Relaxed structures from a DFT study of these cases:
- a single Au adatom on bare TiN(100)
- a 2-atom Au cluster on bare TiN(100)
- a 3-atom Au cluster on bare TiN(100)
- a 4-atom Au cluster on bare TiN(100)
- a 5-atom Au cluster on bare TiN(100)
- a 6-atom Au cluster on bare TiN(100)

They can include metastable forms and reference structures, such as a clean host or a free molecule. Learned potentials proposed many of the starting structures, and made any amorphous part.

A slab (Au6N52Ti52), relaxed in r2SCAN+rVV10 with the first 52 atoms held:
110
Lattice="10.77 0 0 0 10.77 0 0 0 24.9" pbc="T T F"
N 0 0 2
Ti 2.071 0.414 2
N 4.142 0.828 2
Ti 6.214 1.243 2
N 8.285 1.657 2
Ti 10.356 2.071 2
N 1.657 2.485 2
Ti 3.728 2.9 2
N 5.799 3.314 2
Ti 7.87 3.728 2
N 9.942 4.142 2
Ti 1.243 4.556 2
N 3.314 4.971 2
Ti 5.385 5.385 2
N 7.456 5.799 2
Ti 9.527 6.214 2
N 0.828 6.628 2
Ti 2.9 7.042 2
N 4.971 7.456 2
Ti 7.042 7.87 2
N 9.113 8.285 2
Ti 0.414 8.699 2
N 2.485 9.113 2
Ti 4.556 9.527 2
N 6.628 9.942 2
Ti 8.699 10.356 2
Ti 0 0 4.112
N 2.071 0.414 4.112
Ti 4.142 0.828 4.112
N 6.214 1.243 4.112
Ti 8.285 1.657 4.112
N 10.356 2.071 4.112
Ti 1.657 2.485 4.112
N 3.728 2.9 4.112
Ti 5.799 3.314 4.112
N 7.87 3.728 4.112
Ti 9.942 4.142 4.112
N 1.243 4.556 4.112
Ti 3.314 4.971 4.112
N 5.385 5.385 4.112
Ti 7.456 5.799 4.112
N 9.527 6.214 4.112
Ti 0.828 6.628 4.112
N 2.9 7.042 4.112
Ti 4.971 7.456 4.112
N 7.042 7.87 4.112
Ti 9.113 8.285 4.112
N 0.414 8.699 4.112
Ti 2.485 9.113 4.112
N 4.556 9.527 4.112
Ti 6.628 9.942 4.112
N 8.699 10.356 4.112
Ti 2.065 0.411 6.232
Ti 6.213 1.243 6.228
Ti 10.362 2.075 6.233
Ti 3.724 2.881 6.222
N 5.802 3.313 6.248
Ti 7.888 3.717 6.235
Ti 1.235 4.542 6.226
N 3.314 4.97 6.244
Ti 5.39 5.384 6.23
N 7.459 5.797 6.247
Ti 9.532 6.198 6.231
Ti 2.895 7.058 6.231
N 4.968 7.458 6.247
Ti 7.037 7.872 6.229
N 9.113 8.285 6.244
Ti 0.422 8.713 6.225
Ti 4.539 9.538 6.235
N 6.624 9.943 6.248
Ti 8.702 10.374 6.222
N 10.768 0.002 6.263
N 4.14 0.827 6.274
N 8.287 1.658 6.274
N 1.659 2.483 6.264
N 9.945 4.142 6.259
N 0.829 6.628 6.25
N 2.482 9.114 6.259
Ti 5.801 3.312 8.25
Ti 3.315 4.967 8.239
Ti 9.112 8.289 8.239
Ti 6.626 9.943 8.25
N 2.051 0.406 8.276
N 10.375 2.079 8.276
N 3.744 2.922 8.324
N 7.854 3.734 8.343
N 1.263 4.574 8.323
Ti 7.462 5.797 8.251
Ti 0.828 6.628 8.256
Ti 4.965 7.459 8.25
N 0.394 8.682 8.323
N 4.573 9.521 8.343
N 8.683 10.334 8.324
Ti 10.752 0.003 8.353
Ti 4.152 0.829 8.355
N 6.213 1.243 8.391
Ti 8.275 1.655 8.356
Ti 1.676 2.482 8.355
Ti 9.95 4.141 8.362
N 5.388 5.384 8.389
N 9.522 6.232 8.357
N 2.905 7.024 8.358
N 7.039 7.872 8.389
Ti 2.476 9.114 8.362
Au 3.125 0.826 10.899
Au 9.284 1.675 10.903
Au 1.29 2.697 11.028
Au 9.909 4.312 10.996
Au 2.503 8.958 10.996
Au 0.351 10.574 11.028

A slab (Au6N52Ti52), relaxed in r2SCAN+rVV10 with the first 52 atoms held:
110
Lattice="10.77 0 0 0 10.77 0 0 0 24.9" pbc="T T F"
N 0 0 2
Ti 2.071 0.414 2
N 4.142 0.828 2
Ti 6.214 1.243 2
N 8.285 1.657 2
Ti 10.356 2.071 2
N 1.657 2.485 2
Ti 3.728 2.9 2
N 5.799 3.314 2
Ti 7.87 3.728 2
N 9.942 4.142 2
Ti 1.243 4.556 2
N 3.314 4.971 2
Ti 5.385 5.385 2
N 7.456 5.799 2
Ti 9.527 6.214 2
N 0.828 6.628 2
Ti 2.9 7.042 2
N 4.971 7.456 2
Ti 7.042 7.87 2
N 9.113 8.285 2
Ti 0.414 8.699 2
N 2.485 9.113 2
Ti 4.556 9.527 2
N 6.628 9.942 2
Ti 8.699 10.356 2
Ti 0 0 4.112
N 2.071 0.414 4.112
Ti 4.142 0.828 4.112
N 6.214 1.243 4.112
Ti 8.285 1.657 4.112
N 10.356 2.071 4.112
Ti 1.657 2.485 4.112
N 3.728 2.9 4.112
Ti 5.799 3.314 4.112
N 7.87 3.728 4.112
Ti 9.942 4.142 4.112
N 1.243 4.556 4.112
Ti 3.314 4.971 4.112
N 5.385 5.385 4.112
Ti 7.456 5.799 4.112
N 9.527 6.214 4.112
Ti 0.828 6.628 4.112
N 2.9 7.042 4.112
Ti 4.971 7.456 4.112
N 7.042 7.87 4.112
Ti 9.113 8.285 4.112
N 0.414 8.699 4.112
Ti 2.485 9.113 4.112
N 4.556 9.527 4.112
Ti 6.628 9.942 4.112
N 8.699 10.356 4.112
Ti 2.07 0.4 6.217
N 4.147 0.831 6.243
Ti 6.234 1.228 6.225
Ti 10.348 2.062 6.222
N 1.656 2.488 6.242
Ti 3.73 2.906 6.229
N 5.8 3.312 6.241
Ti 7.872 3.708 6.235
N 9.939 4.138 6.247
Ti 1.237 4.572 6.224
N 3.31 4.976 6.243
Ti 5.377 5.392 6.223
N 7.452 5.798 6.245
Ti 9.533 6.218 6.219
Ti 2.888 7.053 6.235
N 4.968 7.46 6.25
Ti 7.04 7.886 6.227
Ti 0.421 8.693 6.209
Ti 4.562 9.528 6.233
Ti 8.708 10.35 6.237
N 8.29 1.65 6.28
N 0.825 6.628 6.274
N 9.113 8.28 6.271
N 2.49 9.117 6.274
N 6.633 9.94 6.282
N 0.006 10.768 6.271
Ti 4.147 0.834 8.245
Ti 1.668 2.49 8.24
Ti 5.792 3.31 8.242
Ti 3.305 4.977 8.247
Ti 7.448 5.785 8.242
N 0.407 8.703 8.22
N 2.106 0.469 8.282
N 6.179 1.269 8.311
Ti 9.937 4.154 8.252
N 9.489 6.163 8.288
Ti 4.953 7.46 8.257
N 8.745 10.325 8.276
Ti 8.275 1.658 8.371
N 10.38 2.108 8.353
N 3.729 2.907 8.392
N 7.864 3.725 8.393
N 1.241 4.562 8.384
N 5.375 5.385 8.382
Ti 0.835 6.629 8.369
N 2.895 7.044 8.4
N 7.011 7.831 8.358
Ti 9.154 8.267 8.359
Ti 2.494 9.114 8.365
N 4.557 9.534 8.389
Ti 6.627 9.954 8.369
Ti 0.029 10.735 8.359
Au 7.447 0.433 10.748
Au 10.131 1.273 10.677
Au 10.446 7.474 10.732
Au 7.696 8.397 10.675
Au 1.258 9.859 10.728
Au 9.542 9.798 11.937

A slab (Au6N52Ti52), relaxed in r2SCAN+rVV10 with the first 52 atoms held:
110
Lattice="10.77 0 0 0 10.77 0 0 0 24.9" pbc="T T F"
N 0 0 2
Ti 2.071 0.414 2
N 4.142 0.828 2
Ti 6.214 1.243 2
N 8.285 1.657 2
Ti 10.356 2.071 2
N 1.657 2.485 2
Ti 3.728 2.9 2
N 5.799 3.314 2
Ti 7.87 3.728 2
N 9.942 4.142 2
Ti 1.243 4.556 2
N 3.314 4.971 2
Ti 5.385 5.385 2
N 7.456 5.799 2
Ti 9.527 6.214 2
N 0.828 6.628 2
Ti 2.9 7.042 2
N 4.971 7.456 2
Ti 7.042 7.87 2
N 9.113 8.285 2
Ti 0.414 8.699 2
N 2.485 9.113 2
Ti 4.556 9.527 2
N 6.628 9.942 2
Ti 8.699 10.356 2
Ti 0 0 4.112
N 2.071 0.414 4.112
Ti 4.142 0.828 4.112
N 6.214 1.243 4.112
Ti 8.285 1.657 4.112
N 10.356 2.071 4.112
Ti 1.657 2.485 4.112
N 3.728 2.9 4.112
Ti 5.799 3.314 4.112
N 7.87 3.728 4.112
Ti 9.942 4.142 4.112
N 1.243 4.556 4.112
Ti 3.314 4.971 4.112
N 5.385 5.385 4.112
Ti 7.456 5.799 4.112
N 9.527 6.214 4.112
Ti 0.828 6.628 4.112
N 2.9 7.042 4.112
Ti 4.971 7.456 4.112
N 7.042 7.87 4.112
Ti 9.113 8.285 4.112
N 0.414 8.699 4.112
Ti 2.485 9.113 4.112
N 4.556 9.527 4.112
Ti 6.628 9.942 4.112
N 8.699 10.356 4.112
Ti 2.07 0.433 6.239
Ti 6.215 1.225 6.224
N 8.287 1.653 6.25
Ti 10.371 2.063 6.239
Ti 3.717 2.913 6.231
N 5.801 3.314 6.249
Ti 7.874 3.731 6.225
N 9.946 4.138 6.246
Ti 1.26 4.54 6.226
Ti 5.394 5.402 6.223
Ti 9.513 6.22 6.224
N 0.829 6.627 6.24
Ti 2.913 7.035 6.214
Ti 7.034 7.882 6.23
Ti 0.397 8.704 6.226
N 2.483 9.117 6.243
Ti 4.574 9.521 6.223
Ti 8.676 10.338 6.243
N 4.141 0.83 6.252
N 1.66 2.486 6.265
N 3.32 4.974 6.251
N 7.46 5.801 6.278
N 4.968 7.457 6.26
N 9.107 8.281 6.284
N 6.623 9.944 6.262
N 10.764 10.768 6.254
Ti 8.278 1.652 8.248
Ti 5.804 3.324 8.242
Ti 9.951 4.138 8.246
Ti 0.831 6.627 8.232
N 6.996 7.89 8.233
Ti 2.482 9.112 8.233
Ti 4.142 0.829 8.259
N 3.757 2.896 8.321
N 1.236 4.577 8.32
Ti 3.324 4.989 8.334
N 5.416 5.374 8.309
N 9.582 6.178 8.28
N 2.881 7.057 8.318
N 4.522 9.53 8.324
Ti 10.768 10.763 8.257
N 2.073 0.408 8.38
N 6.21 1.252 8.361
N 10.349 2.064 8.379
Ti 1.676 2.504 8.388
N 7.878 3.73 8.392
Ti 7.47 5.794 8.377
Ti 4.957 7.455 8.364
Ti 9.098 8.26 8.372
N 0.404 8.694 8.395
Ti 6.602 9.946 8.44
N 8.7 10.352 8.385
Au 8.057 7.077 10.695
Au 1.934 2.915 10.983
Au 3.484 5.053 10.954
Au 6.416 9.464 10.971
Au 5.128 7.04 11.056
Au 6.866 7.646 13.035

A slab (Au6N52Ti52), relaxed in RPBE with the first 52 atoms held:
110
Lattice="10.77 0 0 0 10.77 0 0 0 24.9" pbc="T T F"
N 0 0 2
Ti 2.071 0.414 2
N 4.142 0.828 2
Ti 6.214 1.243 2
N 8.285 1.657 2
Ti 10.356 2.071 2
N 1.657 2.485 2
Ti 3.728 2.9 2
N 5.799 3.314 2
Ti 7.87 3.728 2
N 9.942 4.142 2
Ti 1.243 4.556 2
N 3.314 4.971 2
Ti 5.385 5.385 2
N 7.456 5.799 2
Ti 9.527 6.214 2
N 0.828 6.628 2
Ti 2.9 7.042 2
N 4.971 7.456 2
Ti 7.042 7.87 2
N 9.113 8.285 2
Ti 0.414 8.699 2
N 2.485 9.113 2
Ti 4.556 9.527 2
N 6.628 9.942 2
Ti 8.699 10.356 2
Ti 0 0 4.112
N 2.071 0.414 4.112
Ti 4.142 0.828 4.112
N 6.214 1.243 4.112
Ti 8.285 1.657 4.112
N 10.356 2.071 4.112
Ti 1.657 2.485 4.112
N 3.728 2.9 4.112
Ti 5.799 3.314 4.112
N 7.87 3.728 4.112
Ti 9.942 4.142 4.112
N 1.243 4.556 4.112
Ti 3.314 4.971 4.112
N 5.385 5.385 4.112
Ti 7.456 5.799 4.112
N 9.527 6.214 4.112
Ti 0.828 6.628 4.112
N 2.9 7.042 4.112
Ti 4.971 7.456 4.112
N 7.042 7.87 4.112
Ti 9.113 8.285 4.112
N 0.414 8.699 4.112
Ti 2.485 9.113 4.112
N 4.556 9.527 4.112
Ti 6.628 9.942 4.112
N 8.699 10.356 4.112
N -0.001 0.003 6.309
Ti 2.061 0.412 6.289
N 4.139 0.827 6.31
Ti 6.213 1.243 6.278
N 8.288 1.659 6.31
Ti 10.365 2.073 6.287
N 1.658 2.483 6.307
Ti 3.72 2.885 6.27
N 5.802 3.313 6.282
Ti 7.889 3.722 6.284
N 9.945 4.141 6.303
Ti 1.234 4.54 6.275
N 3.313 4.97 6.279
Ti 5.389 5.384 6.275
N 7.459 5.797 6.283
Ti 9.53 6.2 6.278
N 0.828 6.628 6.282
Ti 2.896 7.056 6.277
N 4.968 7.458 6.284
Ti 7.038 7.871 6.275
N 9.114 8.285 6.279
Ti 0.422 8.716 6.275
N 2.482 9.115 6.303
Ti 4.538 9.534 6.284
N 6.625 9.943 6.282
Ti 8.708 10.371 6.271
Ti 5.801 3.312 8.309
Ti 3.317 4.968 8.303
Ti 7.459 5.8 8.316
Ti 0.828 6.627 8.308
Ti 4.968 7.455 8.316
Ti 9.11 8.288 8.303
Ti 6.626 9.943 8.309
Ti 10.751 0.002 8.442
N 2.056 0.409 8.38
Ti 4.146 0.831 8.393
Ti 8.28 1.655 8.391
N 10.372 2.078 8.376
Ti 1.676 2.485 8.432
N 3.745 2.917 8.414
N 7.855 3.73 8.436
Ti 9.943 4.146 8.434
N 1.258 4.577 8.415
N 9.523 6.231 8.448
N 2.903 7.023 8.443
N 0.399 8.677 8.414
Ti 2.484 9.109 8.431
N 4.572 9.525 8.43
N 8.682 10.337 8.413
N 6.214 1.243 8.484
N 5.387 5.384 8.476
N 7.039 7.872 8.476
Au 9.471 1.545 11.145
Au 3.038 0.841 11.177
Au 1.362 2.871 11.219
Au 9.756 4.266 11.22
Au 2.756 8.89 11.214
Au 0.38 10.287 11.21

A slab (Au6N52Ti52), relaxed in PBEsol with the first 52 atoms held:
110
Lattice="10.77 0 0 0 10.77 0 0 0 24.9" pbc="T T F"
N 0 0 2
Ti 2.071 0.414 2
N 4.142 0.828 2
Ti 6.214 1.243 2
N 8.285 1.657 2
Ti 10.356 2.071 2
N 1.657 2.485 2
Ti 3.728 2.9 2
N 5.799 3.314 2
Ti 7.87 3.728 2
N 9.942 4.142 2
Ti 1.243 4.556 2
N 3.314 4.971 2
Ti 5.385 5.385 2
N 7.456 5.799 2
Ti 9.527 6.214 2
N 0.828 6.628 2
Ti 2.9 7.042 2
N 4.971 7.456 2
Ti 7.042 7.87 2
N 9.113 8.285 2
Ti 0.414 8.699 2
N 2.485 9.113 2
Ti 4.556 9.527 2
N 6.628 9.942 2
Ti 8.699 10.356 2
Ti 0 0 4.112
N 2.071 0.414 4.112
Ti 4.142 0.828 4.112
N 6.214 1.243 4.112
Ti 8.285 1.657 4.112
N 10.356 2.071 4.112
Ti 1.657 2.485 4.112
N 3.728 2.9 4.112
Ti 5.799 3.314 4.112
N 7.87 3.728 4.112
Ti 9.942 4.142 4.112
N 1.243 4.556 4.112
Ti 3.314 4.971 4.112
N 5.385 5.385 4.112
Ti 7.456 5.799 4.112
N 9.527 6.214 4.112
Ti 0.828 6.628 4.112
N 2.9 7.042 4.112
Ti 4.971 7.456 4.112
N 7.042 7.87 4.112
Ti 9.113 8.285 4.112
N 0.414 8.699 4.112
Ti 2.485 9.113 4.112
N 4.556 9.527 4.112
Ti 6.628 9.942 4.112
N 8.699 10.356 4.112
N 10.768 0.003 6.246
Ti 2.061 0.412 6.213
Ti 6.214 1.243 6.203
Ti 10.366 2.074 6.214
N 1.659 2.482 6.248
Ti 3.721 2.885 6.202
N 5.801 3.313 6.223
Ti 7.888 3.721 6.212
N 9.946 4.14 6.238
Ti 1.235 4.54 6.207
N 3.313 4.971 6.222
Ti 5.389 5.386 6.207
N 7.46 5.797 6.226
Ti 9.533 6.197 6.212
N 0.828 6.628 6.229
Ti 2.894 7.058 6.212
N 4.967 7.458 6.226
Ti 7.038 7.87 6.207
N 9.114 8.284 6.222
Ti 0.422 8.715 6.207
N 2.481 9.115 6.238
Ti 4.54 9.534 6.212
N 6.625 9.942 6.224
Ti 8.705 10.371 6.202
N 4.14 0.827 6.251
N 8.287 1.658 6.251
Ti 5.798 3.317 8.206
Ti 3.315 4.967 8.201
Ti 7.462 5.796 8.212
Ti 0.828 6.628 8.214
Ti 4.965 7.459 8.211
Ti 9.112 8.288 8.201
Ti 6.628 9.938 8.206
Ti 10.747 0.007 8.316
N 2.049 0.404 8.253
Ti 4.163 0.83 8.286
Ti 8.265 1.655 8.288
N 10.377 2.081 8.254
Ti 1.68 2.478 8.321
N 3.75 2.924 8.298
N 7.85 3.732 8.314
Ti 9.952 4.14 8.31
N 1.263 4.576 8.305
N 9.522 6.233 8.332
N 2.905 7.023 8.333
N 0.394 8.68 8.306
Ti 2.475 9.116 8.31
N 4.576 9.524 8.315
N 8.677 10.332 8.298
N 6.213 1.243 8.36
N 5.388 5.385 8.353
N 7.039 7.871 8.354
Au 2.983 0.897 10.821
Au 9.41 1.624 10.835
Au 9.748 4.276 10.949
Au 1.207 2.786 10.997
Au 2.65 9.018 10.953
Au 0.417 10.504 10.997

A slab (Au6N52Ti52), relaxed in RPBE with the first 52 atoms held:
110
Lattice="10.77 0 0 0 10.77 0 0 0 24.9" pbc="T T F"
N 0 0 2
Ti 2.071 0.414 2
N 4.142 0.828 2
Ti 6.214 1.243 2
N 8.285 1.657 2
Ti 10.356 2.071 2
N 1.657 2.485 2
Ti 3.728 2.9 2
N 5.799 3.314 2
Ti 7.87 3.728 2
N 9.942 4.142 2
Ti 1.243 4.556 2
N 3.314 4.971 2
Ti 5.385 5.385 2
N 7.456 5.799 2
Ti 9.527 6.214 2
N 0.828 6.628 2
Ti 2.9 7.042 2
N 4.971 7.456 2
Ti 7.042 7.87 2
N 9.113 8.285 2
Ti 0.414 8.699 2
N 2.485 9.113 2
Ti 4.556 9.527 2
N 6.628 9.942 2
Ti 8.699 10.356 2
Ti 0 0 4.112
N 2.071 0.414 4.112
Ti 4.142 0.828 4.112
N 6.214 1.243 4.112
Ti 8.285 1.657 4.112
N 10.356 2.071 4.112
Ti 1.657 2.485 4.112
N 3.728 2.9 4.112
Ti 5.799 3.314 4.112
N 7.87 3.728 4.112
Ti 9.942 4.142 4.112
N 1.243 4.556 4.112
Ti 3.314 4.971 4.112
N 5.385 5.385 4.112
Ti 7.456 5.799 4.112
N 9.527 6.214 4.112
Ti 0.828 6.628 4.112
N 2.9 7.042 4.112
Ti 4.971 7.456 4.112
N 7.042 7.87 4.112
Ti 9.113 8.285 4.112
N 0.414 8.699 4.112
Ti 2.485 9.113 4.112
N 4.556 9.527 4.112
Ti 6.628 9.942 4.112
N 8.699 10.356 4.112
Ti 2.07 0.434 6.285
N 4.141 0.83 6.29
Ti 6.214 1.223 6.269
N 8.287 1.653 6.287
Ti 10.371 2.065 6.285
N 1.659 2.486 6.306
Ti 3.715 2.912 6.281
N 5.799 3.314 6.285
Ti 7.872 3.733 6.272
N 9.946 4.139 6.283
Ti 1.26 4.539 6.274
N 3.32 4.973 6.296
Ti 5.391 5.402 6.271
N 7.459 5.802 6.32
Ti 9.513 6.218 6.268
N 0.829 6.626 6.277
Ti 2.916 7.033 6.261
N 4.97 7.458 6.304
Ti 7.033 7.881 6.278
N 9.107 8.281 6.325
Ti 0.398 8.704 6.271
N 2.484 9.117 6.279
Ti 4.575 9.519 6.271
N 6.624 9.942 6.304
Ti 8.676 10.339 6.29
N 10.764 10.768 6.292
Ti 4.141 0.829 8.325
Ti 8.278 1.651 8.314
Ti 5.805 3.323 8.308
Ti 9.948 4.136 8.313
Ti 0.83 6.628 8.295
N 7.006 7.887 8.327
Ti 2.481 9.112 8.297
Ti 10.768 10.764 8.324
N 6.21 1.251 8.446
N 3.754 2.897 8.413
N 1.236 4.575 8.409
Ti 3.323 4.987 8.421
N 5.412 5.376 8.401
N 9.576 6.183 8.366
N 2.884 7.057 8.402
Ti 4.958 7.452 8.445
Ti 9.1 8.263 8.443
N 4.526 9.53 8.413
N 2.072 0.407 8.463
N 10.348 2.063 8.461
Ti 1.672 2.503 8.474
N 7.877 3.728 8.479
Ti 7.473 5.795 8.45
N 0.406 8.695 8.481
Ti 6.602 9.944 8.524
N 8.7 10.352 8.473
Au 8.1 7.017 10.882
Au 3.418 5.041 11.148
Au 6.424 9.524 11.142
Au 1.854 2.841 11.181
Au 5.094 7.06 11.259
Au 6.904 7.667 13.271

A slab (Au6N52Ti52), relaxed in PBEsol with the first 52 atoms held:
110
Lattice="10.77 0 0 0 10.77 0 0 0 24.9" pbc="T T F"
N 0 0 2
Ti 2.071 0.414 2
N 4.142 0.828 2
Ti 6.214 1.243 2
N 8.285 1.657 2
Ti 10.356 2.071 2
N 1.657 2.485 2
Ti 3.728 2.9 2
N 5.799 3.314 2
Ti 7.87 3.728 2
N 9.942 4.142 2
Ti 1.243 4.556 2
N 3.314 4.971 2
Ti 5.385 5.385 2
N 7.456 5.799 2
Ti 9.527 6.214 2
N 0.828 6.628 2
Ti 2.9 7.042 2
N 4.971 7.456 2
Ti 7.042 7.87 2
N 9.113 8.285 2
Ti 0.414 8.699 2
N 2.485 9.113 2
Ti 4.556 9.527 2
N 6.628 9.942 2
Ti 8.699 10.356 2
Ti 0 0 4.112
N 2.071 0.414 4.112
Ti 4.142 0.828 4.112
N 6.214 1.243 4.112
Ti 8.285 1.657 4.112
N 10.356 2.071 4.112
Ti 1.657 2.485 4.112
N 3.728 2.9 4.112
Ti 5.799 3.314 4.112
N 7.87 3.728 4.112
Ti 9.942 4.142 4.112
N 1.243 4.556 4.112
Ti 3.314 4.971 4.112
N 5.385 5.385 4.112
Ti 7.456 5.799 4.112
N 9.527 6.214 4.112
Ti 0.828 6.628 4.112
N 2.9 7.042 4.112
Ti 4.971 7.456 4.112
N 7.042 7.87 4.112
Ti 9.113 8.285 4.112
N 0.414 8.699 4.112
Ti 2.485 9.113 4.112
N 4.556 9.527 4.112
Ti 6.628 9.942 4.112
N 8.699 10.356 4.112
Ti 2.07 0.436 6.217
N 4.141 0.83 6.232
Ti 6.215 1.223 6.204
N 8.287 1.654 6.227
Ti 10.373 2.067 6.217
N 1.66 2.487 6.243
Ti 3.714 2.911 6.21
N 5.8 3.313 6.226
Ti 7.874 3.733 6.204
N 9.947 4.14 6.226
Ti 1.261 4.539 6.205
N 3.32 4.973 6.232
Ti 5.391 5.403 6.202
Ti 9.514 6.219 6.207
N 0.83 6.626 6.22
Ti 2.917 7.034 6.199
N 4.969 7.458 6.244
Ti 7.032 7.882 6.207
Ti 0.396 8.703 6.206
N 2.483 9.117 6.221
Ti 4.575 9.519 6.204
N 6.623 9.942 6.243
Ti 8.677 10.338 6.22
N 10.765 10.769 6.232
N 7.459 5.801 6.253
N 9.107 8.281 6.261
Ti 4.142 0.828 8.222
Ti 8.279 1.653 8.208
Ti 5.802 3.321 8.204
Ti 9.952 4.14 8.211
Ti 0.832 6.626 8.196
N 6.998 7.887 8.211
Ti 2.482 9.113 8.195
Ti 10.768 10.766 8.218
N 2.072 0.407 8.347
N 6.21 1.253 8.333
N 10.348 2.065 8.346
Ti 1.676 2.505 8.336
N 3.759 2.894 8.293
N 1.236 4.579 8.294
Ti 3.324 4.988 8.295
N 5.415 5.371 8.28
Ti 7.464 5.787 8.31
N 9.584 6.179 8.27
N 2.881 7.059 8.295
Ti 4.96 7.458 8.325
Ti 9.102 8.268 8.314
N 4.519 9.531 8.3
N 7.878 3.726 8.354
N 0.405 8.697 8.358
Ti 6.603 9.945 8.365
N 8.703 10.354 8.354
Au 8.036 7.071 10.621
Au 1.931 2.924 10.928
Au 3.503 5.025 10.906
Au 6.406 9.413 10.905
Au 5.166 6.984 11.015
Au 6.905 7.637 12.969
